Relaxed structures from a DFT study of an adlayer of N(CH3)2 on Si-terminated tetragonal WSi2(112)

They can include metastable forms and reference structures, such as a clean host or a free molecule. Learned potentials proposed many of the starting structures, and made any amorphous part.

A slab (C14H42N7Si60W24), relaxed in rev-vdW-DF2 with the first 48 atoms held:
147
Lattice="12.8777 0 0 -3.2607 9.6582 0 0 0 25" pbc="T T F"
Si 3.079 3.092 6
Si 9.518 3.092 6
Si -0.154 6.311 6
Si 6.285 6.311 6
Si 3.051 9.531 6
Si 9.49 9.531 6
Si 5.51 2.3 6.67
Si 11.949 2.3 6.67
Si 2.276 5.519 6.67
Si 8.715 5.519 6.67
Si -0.957 8.739 6.67
Si 5.482 8.739 6.67
W 1.479 1.485 7.322
W 7.918 1.485 7.322
W 4.685 4.705 7.322
W 11.124 4.705 7.322
W 1.451 7.924 7.322
W 7.89 7.924 7.322
Si 3.887 0.671 7.973
Si 10.326 0.671 7.973
Si 0.654 3.89 7.973
Si 7.093 3.89 7.973
Si 3.86 7.109 7.973
Si 10.299 7.109 7.973
Si 3.085 3.098 8.643
Si 9.524 3.098 8.643
Si -0.148 6.317 8.643
Si 6.29 6.317 8.643
Si 3.057 9.537 8.643
Si 9.496 9.537 8.643
W 5.493 2.283 9.294
W 11.932 2.283 9.294
W 2.26 5.503 9.294
W 8.699 5.503 9.294
W -0.973 8.722 9.294
W 5.465 8.722 9.294
Si 1.462 1.468 9.946
Si 7.901 1.468 9.946
Si 4.668 4.688 9.946
Si 11.107 4.688 9.946
Si 1.435 7.907 9.946
Si 7.874 7.907 9.946
Si 3.893 0.676 10.616
Si 10.332 0.676 10.616
Si 0.66 3.896 10.616
Si 7.099 3.896 10.616
Si 3.866 7.115 10.616
Si 10.304 7.115 10.616
W 3.08 3.096 11.265
W 9.516 3.096 11.257
W -0.15 6.314 11.267
W 6.296 6.308 11.256
W 3.051 9.534 11.258
W 9.484 9.533 11.252
Si 11.944 2.291 11.877
Si 2.286 5.515 11.892
Si 8.708 5.511 11.893
Si -0.969 8.738 11.868
Si 5.474 8.748 11.898
Si 5.507 2.298 11.994
Si 7.908 1.486 12.723
Si 7.885 7.911 12.733
Si 1.446 1.449 12.807
Si 4.681 4.68 12.781
Si 11.115 4.69 12.76
Si 1.446 7.912 12.758
W 3.884 0.682 13.137
W 0.659 3.895 13.142
W 3.873 7.128 13.147
W 10.324 7.131 13.135
W 10.346 0.685 13.179
W 7.141 3.918 13.2
Si 9.532 3.064 13.82
Si 6.293 6.297 13.803
Si 3.124 9.486 13.83
Si 3.052 3.106 13.857
Si -0.176 6.279 13.857
Si 9.45 9.459 13.857
Si 12.07 2.287 14.495
Si 8.902 5.518 14.532
Si 2.243 5.572 14.539
Si -0.854 8.77 14.453
Si 5.626 8.664 14.589
Si 5.198 1.607 15.049
N 6.401 3.031 15.251
H 7.984 1.64 15.55
H 4.911 4.497 15.594
H 4.563 6.479 16.027
C 7.521 2.487 16.071
C 5.834 4.141 16.06
H 6.564 4.95 16.094
H 2.07 8.722 16.08
H 2.609 1.271 16.233
N 12.092 2.244 16.236
H 8.252 3.283 16.223
N -1.047 8.858 16.185
N 2.083 5.451 16.303
N 8.911 5.493 16.307
N 5.366 8.395 16.317
H 10.975 0.494 16.398
H 0.464 3.908 16.388
H 10.428 4.037 16.413
H -1.777 6.904 16.396
H 0.685 7.024 16.44
H 7.518 7.065 16.549
H 3.107 3.642 16.561
H 0.946 0.808 16.654
N 5.03 1.063 16.713
C 2.004 0.521 16.754
C 4.768 7.183 16.838
H 9.947 8.185 16.841
C -1.864 7.887 16.872
H 9.037 0.677 17.02
C 11.408 1.269 17.041
C -0.036 3.179 17.037
C 1.904 9.309 16.995
H 7.159 2.147 17.052
H 5.642 3.827 17.093
C 2.807 4.528 17.143
C 9.847 4.698 17.073
C 1.206 6.302 17.078
C 8.118 6.364 17.151
H 3.809 7.398 17.339
C 5.576 9.335 17.399
H 0.996 8.925 17.484
H 10.607 1.745 17.641
H 0.725 2.65 17.641
H 3.711 4.974 17.602
H 10.559 5.334 17.635
H 0.442 5.702 17.612
H 5.432 6.708 17.586
H 2.761 9.136 17.673
H 2.268 0.522 17.828
H 12.1 0.783 17.758
H -0.692 3.712 17.751
H 9.325 4.067 17.825
H 7.434 5.778 17.799
H 1.766 6.864 17.85
H 8.755 6.959 17.83
H 4.351 2.735 17.851
H -1.56 7.808 17.935
C 4.83 1.763 17.972
H 2.165 4.183 17.973
H 4.676 9.392 18.038
H 6.416 9.025 18.055
H 5.777 1.906 18.536
H 4.17 1.159 18.62

A slab (C14H42N7Si60W24), relaxed in rev-vdW-DF2 with the first 48 atoms held:
147
Lattice="12.8777 0 0 -3.2607 9.6582 0 0 0 25" pbc="T T F"
Si 3.079 3.092 6
Si 9.518 3.092 6
Si -0.154 6.311 6
Si 6.285 6.311 6
Si 3.051 9.531 6
Si 9.49 9.531 6
Si 5.51 2.3 6.67
Si 11.949 2.3 6.67
Si 2.276 5.519 6.67
Si 8.715 5.519 6.67
Si -0.957 8.739 6.67
Si 5.482 8.739 6.67
W 1.479 1.485 7.322
W 7.918 1.485 7.322
W 4.685 4.705 7.322
W 11.124 4.705 7.322
W 1.451 7.924 7.322
W 7.89 7.924 7.322
Si 3.887 0.671 7.973
Si 10.326 0.671 7.973
Si 0.654 3.89 7.973
Si 7.093 3.89 7.973
Si 3.86 7.109 7.973
Si 10.299 7.109 7.973
Si 3.085 3.098 8.643
Si 9.524 3.098 8.643
Si -0.148 6.317 8.643
Si 6.29 6.317 8.643
Si 3.057 9.537 8.643
Si 9.496 9.537 8.643
W 5.493 2.283 9.294
W 11.932 2.283 9.294
W 2.26 5.503 9.294
W 8.699 5.503 9.294
W -0.973 8.722 9.294
W 5.465 8.722 9.294
Si 1.462 1.468 9.946
Si 7.901 1.468 9.946
Si 4.668 4.688 9.946
Si 11.107 4.688 9.946
Si 1.435 7.907 9.946
Si 7.874 7.907 9.946
Si 3.893 0.676 10.616
Si 10.332 0.676 10.616
Si 0.66 3.896 10.616
Si 7.099 3.896 10.616
Si 3.866 7.115 10.616
Si 10.304 7.115 10.616
W 3.086 3.092 11.241
W 9.52 3.092 11.255
W -0.156 6.316 11.256
W 6.278 6.314 11.26
W 3.057 9.526 11.266
W 9.484 9.541 11.261
Si 5.527 2.296 11.879
Si 11.938 2.293 11.898
Si 2.252 5.518 11.893
Si 8.701 5.539 11.88
Si -0.945 8.736 11.875
Si 5.478 8.726 12.008
Si 4.674 4.683 12.749
Si 1.464 1.475 12.752
Si 7.908 1.452 12.763
Si 11.108 4.691 12.763
Si 1.436 7.912 12.803
Si 7.869 7.923 12.767
W 3.917 0.696 13.137
W 0.668 3.906 13.123
W 10.319 7.124 13.13
W 10.373 0.724 13.235
W 7.105 3.919 13.172
W 3.845 7.089 13.156
Si 3.053 3.033 13.8
Si 9.481 3.091 13.805
Si -0.171 6.289 13.846
Si 6.332 6.29 13.845
Si 9.503 9.502 13.819
Si 3.042 9.527 13.872
Si 5.553 2.352 14.507
Si 8.919 5.488 14.534
Si -0.986 8.84 14.483
Si 11.97 2.495 14.57
Si 2.518 5.344 14.551
Si 5.024 8.142 15.052
N 6.288 9.536 15.272
H 7.662 7.948 15.601
H 8.075 1.374 15.666
C 9.009 0.995 16.104
H 9.748 1.803 16.14
H -1.549 4.95 16.115
C 7.371 8.895 16.072
H 8.251 9.542 16.093
H 4.131 0.535 16.177
N 5.425 2.184 16.239
H 2.419 2.927 16.181
H 0.21 4.697 16.208
H 5.241 5.542 16.163
N -1.067 8.85 16.245
H 1.022 0.937 16.311
N -0.954 2.904 16.296
N 2.452 5.044 16.288
N 9.028 5.53 16.286
H 9.8 7.491 16.303
H -0.023 7.061 16.49
H 6.557 3.876 16.633
C -0.76 4.337 16.578
H 8.627 3.506 16.661
N 4.888 7.551 16.707
H 2.364 7.076 16.821
C 4.781 1.068 16.884
C 2.453 3.74 16.922
C 1.479 0.202 16.989
C 5.451 6.239 16.989
C 9.477 6.708 17.001
H 8.824 0.67 17.136
C -0.315 7.944 17.074
H 7.042 8.699 17.104
C 6.113 3.035 17.171
C 8.872 4.424 17.202
H 6.547 6.267 17.15
H 5.522 0.348 17.288
C 2.28 6.084 17.279
H 11.709 1.074 17.352
C 11.795 2.145 17.53
H 3.362 3.606 17.537
H 0.607 8.4 17.483
H 1.579 3.622 17.59
H 10.333 6.447 17.649
H -2.583 9.402 17.607
H 2.141 0.756 17.683
H 4.171 1.415 17.739
H 6.913 2.489 17.713
H -0.795 4.499 17.667
H 8.682 7.104 17.666
H 4.014 9.195 17.704
H 9.809 4.263 17.765
H 1.297 5.988 17.78
H 5.418 3.429 17.939
H 4.992 5.816 17.898
H -0.918 7.604 17.937
C 4.61 8.299 17.918
H 8.081 4.623 17.951
H 10.906 2.457 18.113
H 3.039 5.993 18.076
H -0.198 2.301 18.177
H 5.524 8.614 18.468
H 4.025 7.678 18.619

A slab (C14H42N7Si60W24), relaxed in rev-vdW-DF2 with the first 48 atoms held:
147
Lattice="12.8777 0 0 -3.2607 9.6582 0 0 0 25" pbc="T T F"
Si 3.079 3.092 6
Si 9.518 3.092 6
Si -0.154 6.311 6
Si 6.285 6.311 6
Si 3.051 9.531 6
Si 9.49 9.531 6
Si 5.51 2.3 6.67
Si 11.949 2.3 6.67
Si 2.276 5.519 6.67
Si 8.715 5.519 6.67
Si -0.957 8.739 6.67
Si 5.482 8.739 6.67
W 1.479 1.485 7.322
W 7.918 1.485 7.322
W 4.685 4.705 7.322
W 11.124 4.705 7.322
W 1.451 7.924 7.322
W 7.89 7.924 7.322
Si 3.887 0.671 7.973
Si 10.326 0.671 7.973
Si 0.654 3.89 7.973
Si 7.093 3.89 7.973
Si 3.86 7.109 7.973
Si 10.299 7.109 7.973
Si 3.085 3.098 8.643
Si 9.524 3.098 8.643
Si -0.148 6.317 8.643
Si 6.29 6.317 8.643
Si 3.057 9.537 8.643
Si 9.496 9.537 8.643
W 5.493 2.283 9.294
W 11.932 2.283 9.294
W 2.26 5.503 9.294
W 8.699 5.503 9.294
W -0.973 8.722 9.294
W 5.465 8.722 9.294
Si 1.462 1.468 9.946
Si 7.901 1.468 9.946
Si 4.668 4.688 9.946
Si 11.107 4.688 9.946
Si 1.435 7.907 9.946
Si 7.874 7.907 9.946
Si 3.893 0.676 10.616
Si 10.332 0.676 10.616
Si 0.66 3.896 10.616
Si 7.099 3.896 10.616
Si 3.866 7.115 10.616
Si 10.304 7.115 10.616
W 9.522 3.092 11.249
W 3.081 3.09 11.257
W -0.155 6.315 11.254
W 6.287 6.31 11.259
W 3.055 9.537 11.284
W 9.49 9.537 11.263
Si 5.509 2.288 11.887
Si 11.923 2.298 11.913
Si 2.261 5.523 11.863
Si 8.71 5.534 11.882
Si -0.945 8.729 11.893
Si 5.49 8.737 12.004
Si 1.473 1.461 12.716
Si 7.92 1.478 12.723
Si 4.658 4.68 12.765
Si 11.111 4.693 12.754
Si 1.436 7.894 12.789
Si 7.858 7.914 12.776
W 0.679 3.909 13.121
W 7.09 3.904 13.138
W 3.879 7.103 13.131
W 10.327 7.131 13.142
W 3.9 0.685 13.194
W 10.361 0.718 13.223
Si 3.022 3.063 13.848
Si 9.482 3.082 13.801
Si 9.501 9.478 13.825
Si -0.185 6.234 13.853
Si 6.288 6.279 13.858
Si 2.986 9.59 13.872
Si 2.414 5.507 14.433
Si 5.444 2.494 14.539
Si 8.754 5.511 14.502
Si -0.46 2.168 14.57
Si -0.863 8.727 14.555
Si 4.723 8.477 15.05
N 6.215 9.639 15.252
H 7.619 8.057 15.529
H 8.24 1.671 15.704
C 9.086 1.119 16.134
H 10.056 7.346 16.082
C 7.221 8.919 16.074
H 9.953 1.783 16.244
H 10.306 3.979 16.207
N 2.308 5.47 16.166
N -0.245 2.234 16.317
N 5.477 2.518 16.291
N 8.711 5.322 16.264
N -1.067 8.483 16.281
H 8.034 9.607 16.31
H 7.199 3.717 16.354
H -0.454 4.33 16.38
H 1.658 7.426 16.401
H 0.372 0.253 16.633
H 3.639 1.582 16.614
H 2.358 3.389 16.613
H 3.909 4.247 16.704
H 0.38 6.223 16.688
H 6.958 6.365 16.686
N 4.27 8.156 16.716
H 4.949 6.166 16.764
C 1.464 6.428 16.819
C -2.085 7.63 16.843
C 2.832 4.351 16.897
C 9.666 4.487 16.939
H 0.786 9.243 16.862
H 6.567 0.338 16.984
C 6.49 3.231 17.035
H 6.766 8.589 17.023
H 8.818 0.753 17.135
C -0.309 3.48 17.059
C 0.136 1.155 17.203
C 4.504 1.935 17.183
C 7.878 6.051 17.185
H -1.633 6.705 17.251
C -0.155 8.921 17.309
C 4.652 6.97 17.451
H 0.62 3.639 17.628
H 9.158 3.713 17.555
H 10.319 5.062 17.621
H 8.372 6.949 17.607
C 3.616 9.125 17.572
H 7.041 2.552 17.717
H 6.018 4.005 17.671
H -2.601 8.132 17.685
H 4.929 1.102 17.762
H 1.049 1.441 17.761
H -1.129 3.453 17.8
H 2.687 0.091 17.912
H 4.169 2.677 17.929
H 1.673 6.457 17.902
H 12.232 0.933 17.96
H 2.687 4.496 17.982
H 7.602 5.406 18.038
H 0.055 8.095 18.011
H 2.721 8.678 18.045
H 3.806 6.603 18.055
H 5.487 7.168 18.157
H 4.27 9.473 18.402

A slab (C16H48N8Si60W24), relaxed in rev-vdW-DF2 with the first 48 atoms held:
156
Lattice="12.8777 0 0 -3.2607 9.6582 0 0 0 25" pbc="T T F"
Si 3.079 3.092 6
Si 9.518 3.092 6
Si -0.154 6.311 6
Si 6.285 6.311 6
Si 3.051 9.531 6
Si 9.49 9.531 6
Si 5.51 2.3 6.67
Si 11.949 2.3 6.67
Si 2.276 5.519 6.67
Si 8.715 5.519 6.67
Si -0.957 8.739 6.67
Si 5.482 8.739 6.67
W 1.479 1.485 7.322
W 7.918 1.485 7.322
W 4.685 4.705 7.322
W 11.124 4.705 7.322
W 1.451 7.924 7.322
W 7.89 7.924 7.322
Si 3.887 0.671 7.973
Si 10.326 0.671 7.973
Si 0.654 3.89 7.973
Si 7.093 3.89 7.973
Si 3.86 7.109 7.973
Si 10.299 7.109 7.973
Si 3.085 3.098 8.643
Si 9.524 3.098 8.643
Si -0.148 6.317 8.643
Si 6.29 6.317 8.643
Si 3.057 9.537 8.643
Si 9.496 9.537 8.643
W 5.493 2.283 9.294
W 11.932 2.283 9.294
W 2.26 5.503 9.294
W 8.699 5.503 9.294
W -0.973 8.722 9.294
W 5.465 8.722 9.294
Si 1.462 1.468 9.946
Si 7.901 1.468 9.946
Si 4.668 4.688 9.946
Si 11.107 4.688 9.946
Si 1.435 7.907 9.946
Si 7.874 7.907 9.946
Si 3.893 0.676 10.616
Si 10.332 0.676 10.616
Si 0.66 3.896 10.616
Si 7.099 3.896 10.616
Si 3.866 7.115 10.616
Si 10.304 7.115 10.616
W 3.079 3.09 11.238
W 9.518 3.09 11.237
W -0.167 6.311 11.247
W 6.272 6.311 11.248
W 3.053 9.529 11.287
W 9.492 9.529 11.287
Si 5.507 2.293 11.887
Si 11.946 2.292 11.887
Si 2.253 5.533 11.89
Si 8.693 5.533 11.89
Si -0.961 8.717 12.013
Si 5.478 8.717 12.013
Si 1.495 1.48 12.706
Si 7.934 1.481 12.705
Si 4.665 4.696 12.753
Si 11.103 4.696 12.753
Si 1.432 7.928 12.767
Si 7.871 7.929 12.767
W 0.655 3.913 13.121
W 7.094 3.913 13.121
W 3.939 0.724 13.201
W 10.377 0.725 13.202
W 3.859 7.082 13.19
W 10.298 7.082 13.19
Si 3.022 3.109 13.77
Si 9.46 3.11 13.769
Si -0.145 6.301 13.823
Si 6.295 6.303 13.822
Si 3.073 9.603 13.854
Si 9.512 9.604 13.855
Si 5.442 2.529 14.539
Si 11.876 2.535 14.539
Si 2.283 5.501 14.574
Si 8.718 5.504 14.575
Si -1.631 8.412 15.08
Si 4.806 8.411 15.08
N -0.152 9.594 15.197
N 6.282 9.596 15.197
H 1.15 7.945 15.549
H 1.674 1.432 15.636
H 8.107 1.434 15.633
H 7.587 7.95 15.553
H -0.414 4.887 15.944
H 6.017 4.882 15.939
C 2.63 1.068 16.035
C 9.062 1.071 16.034
H 3.358 1.881 16.02
H 9.79 1.884 16.019
C 0.907 8.919 15.992
C 7.341 8.924 15.994
H 1.814 9.528 15.981
H 8.247 9.535 15.983
H 1.321 3.255 16.216
H 7.759 3.258 16.22
N 5.305 2.912 16.273
N 11.737 2.921 16.273
H 10.733 4.807 16.341
N 2.062 5.225 16.307
N 8.499 5.228 16.307
H 4.291 4.792 16.35
C 5.278 4.345 16.552
C -1.162 4.355 16.551
N -1.876 8.212 16.831
N 4.564 8.205 16.83
C 1.791 3.944 16.923
C 8.23 3.947 16.925
H 2.713 7.118 16.898
H 9.158 7.119 16.899
H 5.968 6.646 16.964
H -0.476 6.652 16.979
H 0.593 8.787 17.035
H 7.026 8.792 17.037
H 0.262 0.299 17.104
H 6.704 0.29 17.116
H 2.499 0.756 17.08
H 8.93 0.759 17.079
H 2.719 3.495 17.326
H 9.16 3.501 17.326
C 2.297 6.209 17.335
C 8.74 6.211 17.336
H 4.998 1.108 17.355
H 11.432 1.117 17.353
C 5.172 2.17 17.515
C 11.607 2.179 17.514
H -0.917 4.525 17.61
H 5.53 4.516 17.609
C -1.103 7.277 17.621
C 5.338 7.264 17.612
C -2.609 9.12 17.685
C 3.837 9.11 17.691
H 1.109 4.075 17.78
H 7.55 4.079 17.784
H 1.37 6.439 17.893
H 7.817 6.443 17.898
H -0.364 2.295 18.142
H 6.077 2.287 18.145
H 4.316 2.546 18.11
H 10.753 2.555 18.112
H 3.013 5.818 18.083
H 9.458 5.817 18.08
H -1.746 6.62 18.231
H 4.697 6.601 18.217
H 2.992 8.613 18.214
H 9.421 8.626 18.204
H -0.441 7.812 18.336
H 6 7.793 18.331
H -1.957 9.541 18.48
H 4.494 9.528 18.484

A slab (C16H48N8Si60W24), relaxed in rev-vdW-DF2 with the first 48 atoms held:
156
Lattice="12.8777 0 0 -3.2607 9.6582 0 0 0 25" pbc="T T F"
Si 3.079 3.092 6
Si 9.518 3.092 6
Si -0.154 6.311 6
Si 6.285 6.311 6
Si 3.051 9.531 6
Si 9.49 9.531 6
Si 5.51 2.3 6.67
Si 11.949 2.3 6.67
Si 2.276 5.519 6.67
Si 8.715 5.519 6.67
Si -0.957 8.739 6.67
Si 5.482 8.739 6.67
W 1.479 1.485 7.322
W 7.918 1.485 7.322
W 4.685 4.705 7.322
W 11.124 4.705 7.322
W 1.451 7.924 7.322
W 7.89 7.924 7.322
Si 3.887 0.671 7.973
Si 10.326 0.671 7.973
Si 0.654 3.89 7.973
Si 7.093 3.89 7.973
Si 3.86 7.109 7.973
Si 10.299 7.109 7.973
Si 3.085 3.098 8.643
Si 9.524 3.098 8.643
Si -0.148 6.317 8.643
Si 6.29 6.317 8.643
Si 3.057 9.537 8.643
Si 9.496 9.537 8.643
W 5.493 2.283 9.294
W 11.932 2.283 9.294
W 2.26 5.503 9.294
W 8.699 5.503 9.294
W -0.973 8.722 9.294
W 5.465 8.722 9.294
Si 1.462 1.468 9.946
Si 7.901 1.468 9.946
Si 4.668 4.688 9.946
Si 11.107 4.688 9.946
Si 1.435 7.907 9.946
Si 7.874 7.907 9.946
Si 3.893 0.676 10.616
Si 10.332 0.676 10.616
Si 0.66 3.896 10.616
Si 7.099 3.896 10.616
Si 3.866 7.115 10.616
Si 10.304 7.115 10.616
W 3.039 9.527 11.237
W 9.478 9.527 11.237
W 3.077 3.094 11.282
W 9.516 3.094 11.282
W -0.149 6.311 11.259
W 6.29 6.311 11.259
Si 2.28 5.509 11.905
Si 8.719 5.509 11.905
Si -0.983 8.746 11.885
Si 5.456 8.746 11.885
Si 5.503 2.288 11.993
Si 11.941 2.288 11.993
Si 4.704 4.701 12.726
Si 11.143 4.701 12.726
Si 1.439 7.924 12.732
Si 7.877 7.924 12.732
Si 1.453 1.488 12.757
Si 7.892 1.488 12.757
W 3.871 7.139 13.147
W 10.309 7.139 13.147
W 3.882 0.652 13.155
W 10.321 0.652 13.155
W 0.701 3.925 13.194
W 7.139 3.925 13.193
Si -0.187 6.34 13.805
Si 6.252 6.34 13.805
Si 3.047 9.528 13.796
Si 9.485 9.528 13.796
Si 3.093 3.164 13.854
Si 9.532 3.164 13.854
Si 2.184 5.769 14.569
Si 8.623 5.769 14.569
Si -0.976 8.824 14.568
Si 5.463 8.824 14.568
Si 4.89 1.918 15.023
Si 11.329 1.918 15.024
N -0.135 3.131 15.196
N 6.304 3.131 15.196
H 1.225 1.526 15.516
H 7.663 1.526 15.516
H -1.469 4.741 15.543
H 4.97 4.741 15.543
C 0.915 2.454 16.009
C 7.353 2.454 16.009
C -0.621 4.256 16.035
C 5.818 4.255 16.035
H 1.776 3.114 16.092
H 8.215 3.113 16.092
H -1.996 6.673 16.077
H 4.446 6.673 16.077
H 1.473 8.959 16.112
H 7.912 8.959 16.111
H 0.2 4.958 16.153
H 6.639 4.957 16.154
N -1.191 8.596 16.312
N 5.249 8.597 16.312
N 2.107 5.694 16.361
N 8.546 5.693 16.361
H 3.372 4.044 16.58
H 9.81 4.044 16.58
H 0.677 7.224 16.608
H 7.115 7.223 16.608
H 3.083 9.525 16.593
H 9.522 9.524 16.595
N 4.795 1.337 16.687
N 11.235 1.337 16.687
C 2.008 9.619 16.808
C 8.446 9.619 16.808
C -1.832 7.421 16.857
C 4.607 7.422 16.857
H 2.745 0.805 17.001
H 9.184 0.806 17.001
H 0.551 2.225 17.02
H 6.989 2.225 17.019
H -0.913 3.911 17.034
H 5.525 3.911 17.034
C 2.852 4.785 17.195
C 9.29 4.784 17.195
C 1.296 6.544 17.203
C 7.735 6.543 17.203
H 3.631 7.673 17.298
H 10.07 7.672 17.3
C -0.957 9.542 17.384
C 5.481 9.543 17.384
H -1.215 6.987 17.665
H 5.223 6.99 17.667
H 3.605 5.306 17.82
H 10.044 5.305 17.82
H 0.633 5.928 17.846
H 7.071 5.927 17.846
H 1.831 9.26 17.831
H 8.267 9.259 17.832
H 1.364 0.115 17.921
H 7.802 0.118 17.92
H 2.173 4.249 17.892
H 8.611 4.247 17.892
H 1.917 7.142 17.896
H 8.355 7.141 17.896
C 4.695 1.967 17.993
C 11.135 1.967 17.994
H 4.142 2.909 17.959
H 10.583 2.909 17.96
H -0.274 9.104 18.138
H 6.164 9.105 18.139
H 5.679 2.164 18.472
H 12.119 2.163 18.473
H 4.144 1.3 18.682
H 10.583 1.301 18.682

A slab (C16H48N8Si60W24), relaxed in rev-vdW-DF2 with the first 48 atoms held:
156
Lattice="12.8777 0 0 -3.2607 9.6582 0 0 0 25" pbc="T T F"
Si 3.079 3.092 6
Si 9.518 3.092 6
Si -0.154 6.311 6
Si 6.285 6.311 6
Si 3.051 9.531 6
Si 9.49 9.531 6
Si 5.51 2.3 6.67
Si 11.949 2.3 6.67
Si 2.276 5.519 6.67
Si 8.715 5.519 6.67
Si -0.957 8.739 6.67
Si 5.482 8.739 6.67
W 1.479 1.485 7.322
W 7.918 1.485 7.322
W 4.685 4.705 7.322
W 11.124 4.705 7.322
W 1.451 7.924 7.322
W 7.89 7.924 7.322
Si 3.887 0.671 7.973
Si 10.326 0.671 7.973
Si 0.654 3.89 7.973
Si 7.093 3.89 7.973
Si 3.86 7.109 7.973
Si 10.299 7.109 7.973
Si 3.085 3.098 8.643
Si 9.524 3.098 8.643
Si -0.148 6.317 8.643
Si 6.29 6.317 8.643
Si 3.057 9.537 8.643
Si 9.496 9.537 8.643
W 5.493 2.283 9.294
W 11.932 2.283 9.294
W 2.26 5.503 9.294
W 8.699 5.503 9.294
W -0.973 8.722 9.294
W 5.465 8.722 9.294
Si 1.462 1.468 9.946
Si 7.901 1.468 9.946
Si 4.668 4.688 9.946
Si 11.107 4.688 9.946
Si 1.435 7.907 9.946
Si 7.874 7.907 9.946
Si 3.893 0.676 10.616
Si 10.332 0.676 10.616
Si 0.66 3.896 10.616
Si 7.099 3.896 10.616
Si 3.866 7.115 10.616
Si 10.304 7.115 10.616
W 3.077 3.095 11.265
W 9.516 3.095 11.265
W -0.147 6.307 11.254
W 6.292 6.307 11.255
W 3.038 9.527 11.258
W 9.477 9.527 11.258
Si 2.269 5.518 11.904
Si 8.708 5.518 11.903
Si -0.97 8.734 11.891
Si 5.469 8.733 11.891
Si 5.505 2.276 11.994
Si 11.944 2.276 11.994
Si 1.462 1.488 12.713
Si 7.901 1.488 12.712
Si 4.709 4.691 12.719
Si 11.148 4.692 12.719
Si 1.453 7.913 12.772
Si 7.891 7.913 12.772
W 3.878 7.122 13.148
W 10.317 7.122 13.148
W 3.865 0.671 13.174
W 10.303 0.67 13.173
W 0.697 3.918 13.184
W 7.136 3.917 13.184
Si 3.119 3.091 13.813
Si 9.558 3.092 13.813
Si -0.15 6.297 13.803
Si 6.289 6.297 13.803
Si 3.11 9.493 13.813
Si 9.548 9.494 13.814
Si 2.532 5.412 14.57
Si 8.97 5.415 14.569
Si -0.868 8.689 14.579
Si 5.572 8.687 14.579
Si 5.152 1.662 15.035
Si 11.588 1.665 15.035
N -0.054 3.05 15.208
N 6.386 3.048 15.208
H 1.362 1.497 15.523
H 7.805 1.497 15.523
H -1.466 4.584 15.584
H 4.975 4.581 15.585
C 1.057 2.44 15.988
C 7.499 2.439 15.988
H 1.893 3.13 15.987
H 8.334 3.131 15.987
C -0.557 4.174 16.034
C 5.884 4.172 16.035
H 1.507 8.767 15.989
H 7.944 8.771 15.995
H 0.212 4.941 16.063
H 6.652 4.939 16.064
H -1.871 6.572 16.224
H 4.569 6.568 16.221
N -1.047 8.506 16.333
N 5.392 8.503 16.333
N 2.421 5.333 16.364
N 8.858 5.338 16.363
H 1.065 6.942 16.459
H 7.501 6.946 16.455
H 3.131 9.048 16.641
H 9.571 9.057 16.64
N 5.087 1.073 16.693
N 11.521 1.078 16.694
H 3.534 3.592 16.772
H 9.972 3.598 16.773
C 2.068 9.297 16.77
C 8.507 9.303 16.772
H 2.875 0.765 16.911
H 9.312 0.761 16.914
H 0.763 2.257 17.029
H 7.206 2.256 17.029
C -1.553 7.308 16.969
C 4.886 7.303 16.967
H -0.748 3.857 17.066
H 5.693 3.855 17.067
C 1.64 6.284 17.12
C 8.077 6.29 17.117
C 3.064 4.431 17.292
C 9.501 4.438 17.292
C -0.87 9.539 17.334
C 5.569 9.534 17.336
H -0.795 6.863 17.639
H 5.643 6.859 17.638
H -2.422 7.546 17.606
H 4.016 7.541 17.604
H 1.733 8.917 17.745
H 8.177 8.924 17.75
H 1.423 0.168 17.788
H 7.861 0.161 17.79
H 0.933 5.75 17.787
H 7.371 5.756 17.786
H 2.272 6.904 17.779
H 8.709 6.911 17.775
H 3.841 4.947 17.895
H 10.278 4.954 17.894
C 5.102 1.658 18.022
C 11.532 1.665 18.022
H 4.75 2.691 18.039
H 11.179 2.697 18.037
H 2.324 4.016 18.008
H 8.761 4.022 18.008
H -0.245 9.158 18.165
H 6.194 9.152 18.166
H -0.342 1.643 18.499
H 6.106 1.633 18.498
H 4.43 1.083 18.686
H 10.861 1.089 18.685
